Relaxed point defects in Ca2SiO4 (P21/c)

Each is one defect in a periodic cell, named by the atoms that it adds and removes. Nearby atoms may have rearranged, and its site needn't be the most stable one. Unless it was free, the lattice is the bulk crystal's, which may come from another functional.

Si in place of one O atom (Ca32O63Si17, charge +4), loosely relaxed in r2SCAN:
112
Lattice="-7.3014 0 -9.7487 8.3341 -9.6364 -0.1622 -8.3341 -9.6364 0.1622" pbc="T T T"
Ca -12.335 -11.65 -9.587
O -8.901 -6.02 -9.525
O -9.017 -15.685 -9.441
O -8.309 -12.612 -9.438
Ca -4.205 -11.723 -9.329
O -8.329 -2.83 -9.303
Ca -0.422 -10.297 -9.088
Si -7.52 -6.772 -9.055
Ca -4.722 -15.231 -8.855
Ca -8.74 -10.405 -8.942
Si -7.659 -16.263 -8.786
O -7.738 -8.366 -8.788
Ca -4.779 -5.445 -8.827
O -5.007 -9.666 -8.575
O -2.921 -13.485 -8.435
O -13.368 -9.914 -8.397
O -11.961 -7.599 -8.426
O -3.482 -7.412 -8.394
O -3.108 -3.606 -8.353
O -10.791 -9.98 -8.052
O -2.439 -9.919 -8.068
O 0.309 -8.118 -8.149
Si -3.734 -8.936 -7.873
Si -12.109 -9.056 -7.759
O -6.933 -5.957 -7.758
Ca -8.598 -4.388 -7.733
O -7.057 -15.359 -7.594
Ca -8.509 -13.624 -7.471
Ca -6.536 -9.156 -6.879
Si -3.088 -13.78 -6.821
O -8.111 -10.925 -6.765
Ca -5.287 -1.664 -6.817
O 0.592 -10.221 -6.745
Si -3.18 -3.948 -6.748
O -4.277 -14.877 -6.615
Si 0.498 -8.561 -6.584
O -4.388 -5.031 -6.554
O -1.74 -14.565 -6.289
O -4.07 -8.822 -6.259
O -1.827 -4.694 -6.228
O -7.249 -3.184 -6.191
O -12.319 -9.032 -6.112
O -3.315 -12.448 -5.928
Ca -2.961 -6.775 -5.895
O -3.478 -2.596 -5.864
Ca -2.404 -10.406 -5.76
Ca -10.33 -10.323 -5.658
Ca -2.827 -16.546 -5.621
O -0.898 -8.269 -5.576
Ca -6.202 -15.106 -5.473
O -7.346 -13.162 -5.536
Si 0.772 -11.457 -5.544
Ca -6.371 -5.453 -5.524
Si -7.555 -11.562 -5.34
O -6.831 -7.706 -5.219
O -6.213 -10.77 -4.874
O 2.144 -11.014 -4.792
O -0.603 -11.477 -4.739
O -9.435 -8.327 -4.596
Si 0.261 -7.689 -4.438
Ca -1.132 -13.716 -4.255
O -8.827 -11.427 -4.313
Ca 3.189 -8.987 -4.169
Ca -0.999 -4.037 -4.156
O 0.086 -15.591 -4.088
Si -8.057 -7.562 -4.149
O 0.216 -6.137 -4.127
O -4.464 -16.478 -3.959
Ca -4.587 -12.279 -4.038
Ca -5.209 -8.807 -3.944
O -3.952 -6.903 -3.844
Ca -4.433 -2.747 -3.652
O -3.255 -10.306 -3.63
O 5.07 -10.324 -3.586
O -5.59 -14.196 -3.428
O -5.568 -4.779 -3.435
O 0.673 -8.679 -3.263
O -2.971 -14.351 -3.23
O -2.999 -4.501 -3.085
Si -4.348 -15.169 -2.986
Si -4.221 -5.594 -2.935
Ca -0.567 -10.553 -2.719
Ca -9.112 -9.936 -2.673
O -7.479 -8.231 -2.749
Ca 1.165 -15.122 -2.082
O -0.325 -13.171 -2.115
Si -3.427 -10.302 -2.007
Si 4.759 -10.189 -1.972
Ca 1.233 -5.184 -2.046
O -0.418 -3.6 -1.959
O 3.505 -9.161 -1.787
O -3.667 -11.863 -1.585
O -4.713 -9.404 -1.572
O 3.836 -5.777 -1.528
O 4.445 -11.699 -1.433
O -2.116 -9.65 -1.295
O 6.052 -9.471 -1.266
O -4.43 -5.914 -1.325
Ca -2.523 -13.826 -0.98
O 0.683 -11.002 -0.87
O -7.933 -10.795 -0.802
Ca 1.469 -8.847 -0.805
Ca -2.634 -4.097 -0.831
Si 0.276 -12.577 -0.701
Si 0.168 -2.756 -0.687
Ca -6.693 -8.851 -0.644
Ca 4.971 -7.515 -0.588
Ca -3.159 -7.649 -0.423
O 0.984 -6.666 -0.425
O 1.569 -13.442 -0.243
O 1.553 -3.504 -0.214
O 0.808 -16.504 -0.137

Si in place of one O atom (Ca32O63Si17, charge +6), loosely relaxed in r2SCAN:
112
Lattice="-7.3014 0 -9.7487 8.3341 -9.6364 -0.1622 -8.3341 -9.6364 0.1622" pbc="T T T"
O -8.884 -15.676 -9.509
O -8.472 -3.081 -9.512
O -8.272 -12.634 -9.354
Ca -0.607 -10.414 -9.277
Si -7.624 -6.714 -9.256
Si -7.53 -16.492 -9.091
O 0.54 -8.457 -9.054
Ca -12.315 -11.706 -9.002
Ca -4.195 -11.761 -8.939
Ca -8.766 -10.43 -8.931
O -7.677 -8.271 -8.914
Ca -4.678 -15.302 -8.844
O -3.971 -7.523 -8.822
Ca -4.796 -5.432 -8.606
O -2.881 -13.634 -8.534
O -5.135 -9.811 -8.43
O -13.428 -9.711 -8.304
O -11.715 -7.575 -8.313
O -2.5 -9.741 -8.227
O -2.91 -3.964 -8.234
O -7.085 -5.767 -8.076
O -10.862 -10.111 -7.981
Si -3.86 -8.906 -7.948
O -6.946 -15.856 -7.679
Ca -8.575 -14.097 -7.675
Si -12.067 -9.037 -7.696
Ca -8.243 -3.876 -7.48
O 0.242 -10.985 -7.12
Ca 1.666 -9.012 -7.112
Si -2.952 -13.739 -6.907
O -8.18 -10.841 -6.752
Ca -6.593 -9.19 -6.822
O -4.132 -14.814 -6.59
Si -2.988 -4.281 -6.635
O -4.301 -5.239 -6.412
O -1.556 -14.376 -6.34
O -3.296 -12.258 -6.347
O -4.024 -8.741 -6.328
O -12.234 -8.863 -6.071
O -1.706 -5.208 -6.135
Ca -2.142 -10.344 -5.958
Ca -2.56 -16.545 -5.905
Ca -6.109 -15.12 -5.681
O -7.501 -13.264 -5.697
Ca -10.336 -10.4 -5.69
O -2.971 -2.965 -5.678
Si 0.788 -11.457 -5.646
Ca -3.012 -7.003 -5.455
O -7.014 -3.381 -5.52
Si -7.568 -11.634 -5.449
Ca -6.244 -5.544 -5.336
O 2.004 -10.497 -5.165
O -6.709 -7.738 -5.173
O -6.156 -10.933 -5.046
O 1.42 -7.547 -5.01
O -1.189 -8.401 -4.819
O -0.531 -11.451 -4.698
O -9.334 -8.32 -4.697
Ca -4.444 -12.371 -4.391
Si -0.016 -7.471 -4.409
Ca -4.807 -2.581 -4.375
O -8.737 -11.449 -4.304
Ca 3.421 -8.798 -4.284
Ca -1.106 -3.888 -4.339
Ca -0.828 -13.731 -4.246
Si -7.968 -7.637 -4.112
O -3.801 -16.494 -4.02
Ca -5.33 -9.072 -3.804
O -8.017 -6.023 -3.79
O -5.375 -14.366 -3.692
O 4.886 -10.569 -3.612
O -4.98 -4.693 -3.478
O -2.829 -14.013 -3.368
O -3.375 -10.598 -3.449
O -3.957 -7.196 -3.407
O -0.27 -6.343 -3.302
Si -3.983 -15.136 -3.203
Ca -9.266 -9.923 -2.764
O -7.477 -8.493 -2.807
Ca -0.892 -10.709 -2.688
Si -4.024 -5.754 -2.719
O -2.394 -5.196 -2.616
O -0.238 -13.097 -2.066
Ca 1.424 -14.88 -2.031
Si 4.575 -10.235 -2.017
O 3.355 -9.138 -1.96
Si -0.883 -5.674 -1.856
Ca 2.035 -4.857 -1.906
O -0.23 -4.121 -1.944
Si -3.644 -10.506 -1.826
O -4.204 -15.362 -1.565
O -4.904 -9.521 -1.496
O 5.905 -9.463 -1.448
O -3.844 -11.973 -1.168
O -2.321 -9.736 -1.211
O -4.533 -5.801 -1.17
O 0.221 -1.431 -1.212
O 4.312 -11.579 -1.149
Ca -2.432 -13.797 -1.026
O 0.557 -6.463 -0.955
O 0.507 -10.869 -0.852
Si 0.136 -2.945 -0.699
Si 0.3 -12.482 -0.623
Ca -6.978 -9.016 -0.622
Ca 1.572 -8.878 -0.61
Ca -3.483 -7.832 -0.598
Ca 5.067 -7.528 -0.616
Ca -3.097 -3.931 -0.641
O 1.005 -16.365 -0.408
O -1.665 -6.138 -0.41
O 1.621 -13.303 -0.15
O 1.539 -3.527 -0.084

Si in place of one O atom (Ca32O63Si17, charge -2), loosely relaxed in r2SCAN:
112
Lattice="-7.3014 0 -9.7487 8.3341 -9.6364 -0.1622 -8.3341 -9.6364 0.1622" pbc="T T T"
O -5.806 -3.663 -9.673
O -8.865 -15.64 -9.576
O -8.812 -5.906 -9.36
O -8.391 -2.929 -9.423
O -8.304 -12.682 -9.196
Ca -4.151 -11.68 -9.219
Ca -0.545 -10.415 -9.153
Si -7.491 -16.417 -9.13
O -7.788 -18.012 -8.93
Ca -4.599 -15.264 -8.895
Ca -12.567 -11.644 -8.876
Si -7.511 -6.748 -8.867
Ca -8.771 -10.445 -8.8
O -7.863 -8.335 -8.682
Ca -4.62 -5.558 -8.747
O -5.066 -9.573 -8.479
O -11.713 -7.569 -8.529
O -3.306 -7.488 -8.465
O -11.272 -13.522 -8.356
O -2.94 -13.509 -8.442
O -2.569 -10.081 -8.156
O -13.417 -9.59 -8.189
O -10.845 -10.047 -7.943
O -6.821 -15.698 -7.825
Si -3.698 -8.942 -7.847
Si -12.006 -8.92 -7.681
Ca -8.319 -4.172 -7.558
O -6.933 -6.05 -7.5
Ca -8.518 -14.144 -7.414
O 0.255 -11.154 -7.073
Ca 1.476 -9.134 -7.07
Si -3.213 -3.824 -6.888
Si -3.034 -13.762 -6.82
Ca -6.573 -9.072 -6.824
O -8.105 -10.746 -6.673
O -4.151 -14.928 -6.567
O -4.218 -5.075 -6.533
O -3.861 -2.405 -6.456
O -1.638 -14.43 -6.26
O -3.94 -8.776 -6.223
O -12.074 -8.682 -6.053
O -1.837 -4.073 -6.128
O -3.349 -12.398 -6.002
O -0.796 -8.528 -5.997
O -7.112 -13.118 -5.759
Ca -2.123 -10.389 -5.822
Ca -2.638 -6.779 -5.766
Ca -6.196 -15.236 -5.628
Si 0.77 -11.643 -5.595
Ca -10.428 -10.441 -5.629
O -0.249 -6.024 -5.614
Ca -2.566 -16.497 -5.488
O -7.237 -3.603 -5.503
Si -7.521 -11.588 -5.393
Ca -6.155 -5.645 -5.381
O 1.669 -7.765 -5.339
O 2.044 -10.764 -5.094
O -6.837 -7.78 -5.063
Si 0.046 -7.54 -4.958
O -6.212 -10.778 -4.824
O -0.519 -11.495 -4.591
O -9.406 -8.508 -4.541
O -8.783 -11.619 -4.347
Ca -4.674 -2.719 -4.309
Ca -1.023 -13.69 -4.159
Ca 3.226 -8.868 -4.192
Ca -4.655 -12.408 -4.123
Ca -0.863 -4.294 -4.119
Si -8.078 -7.727 -3.999
O -4.206 -6.719 -4.008
O -0.029 -15.77 -3.891
Ca -5.101 -8.854 -3.923
O -3.868 -16.585 -3.611
O -5.589 -14.5 -3.484
O -3.426 -0.926 -3.513
O -3.355 -10.577 -3.436
O -5.572 -4.614 -3.362
O -3.001 -4.377 -3.24
O -3.037 -14.075 -3.123
Si -4.199 -5.455 -2.984
Si -4.219 -15.18 -2.89
Si -0.503 -7.472 -2.776
Ca -0.829 -10.418 -2.654
O -7.512 -8.515 -2.689
Ca -8.987 -10.249 -2.62
Ca 1.178 -14.854 -2.082
O -0.414 -13.135 -1.951
Si 4.698 -10.354 -2.05
O -0.184 -3.615 -1.997
Ca 1.338 -5.347 -1.87
Si -3.706 -10.453 -1.819
O 3.457 -9.308 -1.801
O -4.74 -9.207 -1.63
O 6.037 -9.602 -1.462
O -4.254 -5.835 -1.384
O 3.902 -5.745 -1.42
O -4.26 -11.87 -1.256
O 4.489 -11.766 -1.285
O -2.351 -10.017 -1.045
Ca -2.592 -4.154 -0.875
Ca -2.725 -13.662 -0.752
Ca 1.416 -8.837 -0.759
O -7.778 -10.919 -0.684
O 0.495 -10.933 -0.724
Ca 5.169 -7.574 -0.701
Ca -6.739 -8.861 -0.565
Ca -2.917 -7.657 -0.62
Si 0.247 -2.868 -0.616
O 1.036 -16.324 -0.469
Si 0.2 -12.529 -0.546
O 1.573 -13.331 -0.176
O 1.11 -6.699 -0.097

Si in place of one O atom (Ca32O63Si17, charge -4), loosely relaxed in r2SCAN:
112
Lattice="-7.3014 0 -9.7487 8.3341 -9.6364 -0.1622 -8.3341 -9.6364 0.1622" pbc="T T T"
O -5.78 -13.382 -9.768
O -8.856 -15.646 -9.483
Ca -4.174 -11.643 -9.37
O -8.841 -5.939 -9.425
O -8.253 -2.969 -9.435
Ca -0.623 -10.489 -9.237
Si -7.468 -16.448 -9.134
O -8.393 -12.751 -9.112
Ca -12.525 -11.629 -9.069
O -7.778 -18.043 -8.968
Ca -4.607 -15.276 -8.867
Si -7.543 -6.76 -8.88
Ca -8.789 -10.461 -8.83
Ca -4.64 -5.534 -8.778
O -11.782 -7.621 -8.742
O -7.898 -8.336 -8.637
O -11.352 -13.453 -8.353
O -2.932 -13.498 -8.401
O -5.068 -9.568 -8.448
O -3.315 -7.445 -8.348
O -13.416 -9.63 -8.246
O -10.869 -10.091 -8.071
O -2.568 -10.04 -8.145
O -6.775 -15.787 -7.807
Si -11.993 -8.93 -7.806
Si -3.712 -8.937 -7.808
Ca -8.457 -4.196 -7.581
O -7.011 -5.995 -7.539
Ca -8.474 -14.231 -7.393
O 0.094 -11.174 -7.126
Ca 1.492 -9.199 -7.123
Si -3.245 -3.83 -6.871
Si -3.064 -13.778 -6.786
Ca -6.591 -9.125 -6.823
O -8.153 -10.773 -6.682
O -4.187 -14.946 -6.563
O -4.326 -5.031 -6.59
O -3.702 -2.408 -6.277
O -1.69 -14.486 -6.214
O -3.984 -8.806 -6.191
O -11.958 -8.616 -6.209
O -1.891 -4.36 -6.205
O -0.877 -8.49 -6.019
O -3.362 -12.435 -5.935
Ca -2.616 -6.758 -5.879
Ca -2.146 -10.399 -5.796
O -7.164 -13.156 -5.724
Si 0.719 -11.657 -5.687
Ca -6.179 -15.321 -5.561
Ca -10.473 -10.374 -5.65
O -0.185 -6.048 -5.579
O -7.32 -3.623 -5.586
Ca -6.204 -5.604 -5.455
Ca -2.637 -16.517 -5.378
Si -7.569 -11.614 -5.402
O 2.035 -10.763 -5.385
O 1.637 -7.854 -5.384
O -6.808 -7.757 -5.104
Si 0.032 -7.586 -4.971
O -6.261 -10.802 -4.837
O -0.522 -11.509 -4.616
O -9.362 -8.453 -4.508
O -8.852 -11.624 -4.377
Ca -1.002 -13.703 -4.151
Ca -0.872 -4.298 -4.178
Ca -4.781 -2.629 -4.161
Ca -4.681 -12.414 -4.09
Ca -5.064 -8.844 -3.97
Si -8.012 -7.68 -3.999
O -4.031 -6.765 -4.021
O 0.064 -15.729 -3.856
Ca 2.901 -8.967 -3.928
O -4.064 -16.638 -3.626
O -3.379 -10.57 -3.553
O 4.86 -10.451 -3.603
O -5.516 -4.707 -3.478
O -5.592 -14.466 -3.432
O -2.974 -4.328 -3.25
O -2.993 -14.222 -3.134
Si -4.126 -5.469 -3.051
Si -4.25 -15.23 -2.863
Si -0.365 -7.608 -2.766
Ca -8.942 -10.19 -2.675
O -7.416 -8.506 -2.729
Ca -0.484 -10.57 -2.604
Ca 1.304 -14.711 -2.066
Si 4.801 -10.236 -1.974
O -0.19 -3.652 -2.047
Si -3.606 -10.473 -1.925
Ca 1.317 -5.405 -1.876
O -0.445 -13.099 -1.85
O -4.677 -9.262 -1.673
O 6.185 -9.437 -1.533
O 3.638 -9.168 -1.513
O -4.15 -11.912 -1.382
O -4.221 -5.806 -1.44
O 3.911 -5.768 -1.387
O -2.249 -10.051 -1.161
O 4.881 -11.605 -1.084
Ca -2.498 -4.141 -0.944
O -7.688 -10.942 -0.794
Ca -2.705 -13.71 -0.749
Ca 1.457 -8.888 -0.724
Ca -2.887 -7.673 -0.747
Si 0.316 -2.881 -0.701
Ca -6.678 -8.82 -0.609
Ca 5.185 -7.58 -0.582
O 1.015 -16.29 -0.512
Si 0.162 -12.566 -0.398
O 0.444 -10.966 -0.411
O 1.099 -6.727 -0.079
O 1.603 -3.682 -0.098

Si in place of one O atom (Ca32O63Si17, charge +3, atomic moments summing to 0.5 μB), loosely relaxed in r2SCAN:
112
Lattice="-7.3014 0 -9.7487 8.3341 -9.6364 -0.1622 -8.3341 -9.6364 0.1622" pbc="T T T"
Ca -12.369 -11.676 -9.577
O -9.01 -15.681 -9.452
O -8.887 -5.997 -9.536
O -8.306 -12.619 -9.43
Ca -4.201 -11.699 -9.301
O -8.354 -2.827 -9.289
Ca -0.466 -10.291 -9.075
Si -7.517 -6.762 -9.056
Ca -8.712 -10.411 -8.957
Si -7.673 -16.315 -8.791
Ca -4.753 -15.241 -8.821
O -7.761 -8.353 -8.794
Ca -4.758 -5.464 -8.841
O -5.05 -9.635 -8.558
O -11.916 -7.579 -8.452
O -2.938 -13.502 -8.439
O -13.302 -9.892 -8.428
O -3.459 -7.427 -8.413
O -3.103 -3.634 -8.39
O 0.264 -8.169 -8.217
O -10.73 -9.959 -8.067
O -2.508 -9.976 -8.108
Si -3.75 -8.935 -7.872
Si -12.045 -9.036 -7.783
O -6.935 -5.969 -7.746
Ca -8.585 -4.385 -7.717
O -7.063 -15.407 -7.595
Ca -8.484 -13.651 -7.476
Ca -6.558 -9.145 -6.88
Si -3.094 -13.777 -6.82
O -8.091 -10.937 -6.773
O 0.486 -10.339 -6.793
Si -3.203 -3.934 -6.777
Ca -5.327 -1.481 -6.775
O -4.283 -14.872 -6.588
Si 0.724 -8.609 -6.631
O -4.356 -5.071 -6.57
O -1.745 -14.562 -6.289
O -4.023 -8.802 -6.25
O -1.828 -4.625 -6.236
O -12.243 -9.013 -6.136
O -7.261 -3.259 -6.113
O -3.309 -12.424 -5.956
Ca -2.837 -6.767 -5.879
O -3.547 -2.576 -5.919
Ca -2.336 -10.391 -5.782
Ca -10.321 -10.339 -5.674
Ca -2.791 -16.558 -5.625
Si 0.73 -11.491 -5.55
O -0.665 -8.238 -5.597
Ca -6.216 -15.178 -5.463
O -7.32 -13.179 -5.54
Ca -6.338 -5.468 -5.528
Si -7.532 -11.578 -5.35
O -6.813 -7.713 -5.207
O -6.192 -10.781 -4.884
O 2.082 -10.982 -4.786
O -0.625 -11.52 -4.709
O -9.411 -8.357 -4.614
O -8.806 -11.428 -4.327
Si 0.351 -7.61 -4.325
Ca -1.116 -13.736 -4.244
Ca 3.139 -8.914 -4.205
O 0.078 -15.621 -4.075
Ca -4.568 -12.315 -4.054
Si -8.046 -7.586 -4.143
Ca -1.038 -4.015 -4.145
Ca -5.167 -8.811 -3.97
O -0.029 -6.09 -3.964
O -4.313 -16.484 -3.905
O -3.945 -6.873 -3.875
Ca -4.494 -2.728 -3.676
O -3.239 -10.325 -3.634
O 5.04 -10.332 -3.616
O -5.607 -14.252 -3.426
O -5.59 -4.78 -3.435
O -2.996 -14.25 -3.215
O 0.537 -8.641 -3.096
O -3.036 -4.452 -3.094
Si -4.322 -15.156 -2.964
Si -4.225 -5.576 -2.951
Ca -0.59 -10.542 -2.719
Ca -9.112 -9.96 -2.669
O -7.48 -8.261 -2.747
Ca 1.164 -15.131 -2.069
O -0.313 -13.206 -2.098
Ca 1.163 -5.185 -2.057
Si -3.447 -10.31 -2.012
Si 4.73 -10.185 -2.004
O -0.456 -3.556 -1.953
O 3.488 -9.146 -1.806
O -3.717 -11.862 -1.582
O -4.72 -9.379 -1.613
O 3.875 -5.751 -1.502
O 4.399 -11.688 -1.447
O -2.141 -9.676 -1.281
O 6.034 -9.49 -1.293
O -4.415 -5.915 -1.345
Ca -2.536 -13.813 -0.953
O 0.674 -11.011 -0.865
O -7.93 -10.791 -0.777
Ca 1.443 -8.843 -0.831
Ca -2.664 -4.078 -0.831
Si 0.28 -12.587 -0.694
Si 0.145 -2.749 -0.668
Ca -6.688 -8.851 -0.647
Ca 4.988 -7.52 -0.606
Ca -3.126 -7.642 -0.455
O 0.998 -6.659 -0.411
O 1.576 -13.439 -0.219
O 1.52 -3.52 -0.207
O 0.809 -16.507 -0.147

Si in place of one O atom (Ca32O63Si17, charge +1, atomic moments summing to 0.4 μB), relaxed in r2SCAN:
112
Lattice="-7.3014 0 -9.7487 8.3341 -9.6364 -0.1622 -8.3341 -9.6364 0.1622" pbc="T T T"
O -8.898 -15.736 -9.665
O -8.875 -6.013 -9.562
O -8.257 -2.983 -9.335
Ca -0.493 -10.42 -9.235
Si -7.559 -16.496 -9.07
Ca -12.336 -11.702 -9.074
Ca -8.829 -10.43 -9.086
Si -7.52 -6.8 -9.096
O -7.806 -12.717 -9.043
O 0.61 -8.455 -9.023
Ca -4.61 -15.221 -8.876
Ca -3.886 -11.586 -8.94
O -7.764 -8.393 -8.877
Ca -4.738 -5.512 -8.808
O -4.946 -9.496 -8.576
O -2.796 -13.652 -8.476
O -11.846 -7.576 -8.457
O -3.339 -7.34 -8.549
O -13.388 -9.773 -8.295
O -2.887 -3.939 -8.308
O -2.424 -9.855 -8.149
Si -6.397 -12.72 -7.951
O -10.837 -10.047 -7.997
Si -3.642 -8.79 -7.901
O -7.174 -15.771 -7.661
Ca -8.929 -14.333 -7.749
Si -12.06 -9.003 -7.72
O -6.946 -6.075 -7.733
Ca -8.492 -4.361 -7.643
Ca 1.73 -9.16 -7.077
O 0.161 -10.829 -6.982
Ca -6.529 -9.062 -6.994
Si -3.008 -13.806 -6.847
O -8.229 -10.584 -6.805
Si -3.148 -4.133 -6.683
O -4.228 -14.847 -6.535
O -4.384 -5.161 -6.462
O -7.283 -13.012 -6.392
O -3.91 -8.713 -6.273
O -1.691 -14.551 -6.229
O -3.202 -12.321 -6.213
O -12.237 -8.788 -6.095
O -1.834 -4.935 -6.096
Ca -2.022 -10.315 -5.905
O -3.312 -2.727 -5.922
Ca -10.441 -10.4 -5.688
O -7.376 -3.554 -5.719
Ca -6.304 -15.213 -5.622
Si 0.742 -11.587 -5.648
Si -7.589 -11.511 -5.637
Ca -2.687 -16.556 -5.528
Ca -6.383 -5.615 -5.518
O 1.539 -7.755 -5.37
Ca -2.817 -6.907 -5.402
O -6.842 -7.832 -5.158
O 2.101 -10.834 -5.148
O -6.207 -10.892 -5.048
O -1.08 -8.353 -4.8
O -0.488 -11.47 -4.564
O -9.439 -8.535 -4.573
O -8.739 -11.687 -4.508
Ca -4.495 -12.344 -4.364
Si 0.301 -7.613 -4.309
Ca -0.951 -13.672 -4.232
O -0.044 -15.782 -4.057
Ca 3.134 -8.907 -4.109
Si -8.096 -7.74 -4.109
O 0.116 -6.008 -4.057
Ca -1.155 -4.099 -4.073
Ca -4.69 -2.765 -4.147
Ca -5.279 -8.975 -3.843
O -4.069 -16.508 -3.739
O -5.566 -14.268 -3.62
O -4.087 -6.987 -3.513
O -5.666 -4.81 -3.466
O -3.365 -10.563 -3.436
O -3.383 -0.965 -3.438
O -2.998 -14.044 -3.296
O -3.125 -4.483 -3.09
Si -4.251 -15.064 -3.032
O 0.841 -8.392 -2.976
Ca -0.821 -9.989 -2.935
Si -4.343 -5.535 -2.831
Ca -9.056 -10.209 -2.739
O -7.508 -8.44 -2.745
Ca 1.09 -15.149 -2.159
Ca 1.289 -5.285 -2.127
Si 4.782 -10.287 -1.992
O -0.348 -3.674 -1.996
O -0.365 -13.373 -1.904
Si -3.528 -10.338 -1.809
O 3.526 -9.258 -1.788
O -4.914 -9.543 -1.54
O 6.109 -9.455 -1.504
O -4.419 -15.24 -1.402
O -2.299 -9.381 -1.316
O -4.539 -5.693 -1.204
O 4.666 -11.64 -1.104
O 0.185 -10.868 -1.057
Ca -2.487 -13.776 -1.037
O -3.41 -11.714 -0.937
Si 0.524 -12.463 -0.816
O -7.931 -10.922 -0.84
Ca 1.448 -8.913 -0.829
Ca 5.016 -7.53 -0.821
Ca -2.644 -4.072 -0.793
Si 0.244 -2.875 -0.692
Ca -6.864 -8.926 -0.553
Ca -3.22 -7.5 -0.522
O 1.035 -6.673 -0.399
O 1.035 -16.309 -0.303
O 1.641 -3.588 -0.222

Si in place of one O atom (Ca32O63Si17, charge +5, atomic moments summing to 0.4 μB), loosely relaxed in r2SCAN:
112
Lattice="-7.3014 0 -9.7487 8.3341 -9.6364 -0.1622 -8.3341 -9.6364 0.1622" pbc="T T T"
O -8.879 -15.661 -9.52
O -8.489 -3.093 -9.494
O -8.283 -12.608 -9.387
Ca -0.609 -10.418 -9.263
Si -7.615 -6.717 -9.296
Si -7.536 -16.49 -9.094
Ca -12.351 -11.688 -9.017
Ca -8.777 -10.424 -8.966
O 0.522 -8.447 -9.037
O -7.689 -8.276 -8.954
Ca -4.187 -11.739 -8.91
Ca -4.716 -15.29 -8.817
O -3.938 -7.497 -8.835
Ca -4.809 -5.437 -8.581
O -2.921 -13.664 -8.523
O -5.124 -9.767 -8.436
O -13.46 -9.69 -8.282
O -11.742 -7.56 -8.295
O -2.972 -3.925 -8.255
O -2.494 -9.73 -8.215
O -7.107 -5.788 -8.087
O -10.883 -10.091 -7.997
Si -3.843 -8.868 -7.943
O -6.935 -15.839 -7.696
Ca -8.53 -14.066 -7.701
Si -12.093 -9.026 -7.681
Ca -8.258 -3.912 -7.464
O 0.235 -11.001 -7.109
Ca 1.613 -8.985 -7.053
Si -2.985 -13.746 -6.893
Ca -6.612 -9.165 -6.863
O -8.183 -10.835 -6.782
Si -2.988 -4.26 -6.658
O -4.177 -14.8 -6.547
O -3.308 -12.247 -6.367
O -4.263 -5.253 -6.392
O -1.589 -14.383 -6.328
O -3.978 -8.673 -6.323
O -1.672 -5.147 -6.211
O -12.233 -8.868 -6.053
Ca -2.587 -16.544 -5.88
Ca -2.125 -10.34 -5.94
O -7.461 -13.246 -5.725
Ca -10.341 -10.403 -5.703
O -2.972 -2.948 -5.691
Ca -6.181 -15.188 -5.629
Si 0.791 -11.493 -5.643
Si -7.557 -11.621 -5.48
O -7.009 -3.418 -5.538
Ca -2.78 -7.016 -5.413
Ca -6.184 -5.572 -5.297
O 2.014 -10.542 -5.166
O -6.734 -7.75 -5.193
O -6.152 -10.905 -5.083
O 1.428 -7.591 -4.973
O -0.524 -11.5 -4.689
O -1.117 -8.528 -4.691
O -9.349 -8.327 -4.694
Ca -4.471 -12.385 -4.421
Ca -1.052 -3.928 -4.374
Ca -4.791 -2.583 -4.377
O -8.727 -11.458 -4.331
Ca 3.386 -8.807 -4.256
Ca -0.825 -13.735 -4.226
Si -7.976 -7.648 -4.117
O -3.808 -16.508 -3.993
Si 0.143 -7.781 -4.031
Ca -5.3 -9.043 -3.853
O -8.013 -6.038 -3.786
O -5.392 -14.371 -3.682
O 4.9 -10.585 -3.591
O -3.405 -10.596 -3.479
O -3.967 -7.145 -3.473
O -2.847 -14.013 -3.393
O -5.013 -4.659 -3.438
O -0.331 -6.318 -3.343
Si -3.996 -15.135 -3.202
Ca -0.862 -10.446 -2.792
Ca -9.254 -9.953 -2.775
O -7.477 -8.511 -2.821
Si -4.029 -5.731 -2.728
O -2.42 -5.143 -2.625
O -0.221 -13.169 -2.063
Ca 1.423 -14.881 -2.025
Si 4.612 -10.238 -1.997
Si -3.671 -10.522 -1.855
O 3.404 -9.134 -1.93
Si -0.885 -5.673 -1.908
Ca 2.043 -4.84 -1.881
O -0.23 -4.112 -1.941
O -4.195 -15.347 -1.562
O -4.919 -9.514 -1.522
O 5.947 -9.459 -1.447
O -3.909 -11.987 -1.204
O -2.355 -9.76 -1.224
O -4.531 -5.828 -1.176
O 0.213 -1.439 -1.195
Ca -2.43 -13.773 -1.055
O 4.355 -11.566 -1.103
O 0.599 -6.446 -0.951
O 0.486 -10.858 -0.918
Si 0.292 -12.466 -0.665
Ca 1.563 -8.872 -0.681
Si 0.118 -2.955 -0.685
Ca -6.989 -9.016 -0.626
Ca -3.495 -7.844 -0.579
Ca 5.074 -7.521 -0.635
Ca -3.11 -3.947 -0.626
O -1.657 -6.161 -0.462
O 1 -16.376 -0.414
O 1.617 -13.265 -0.14
O 1.518 -3.526 -0.056
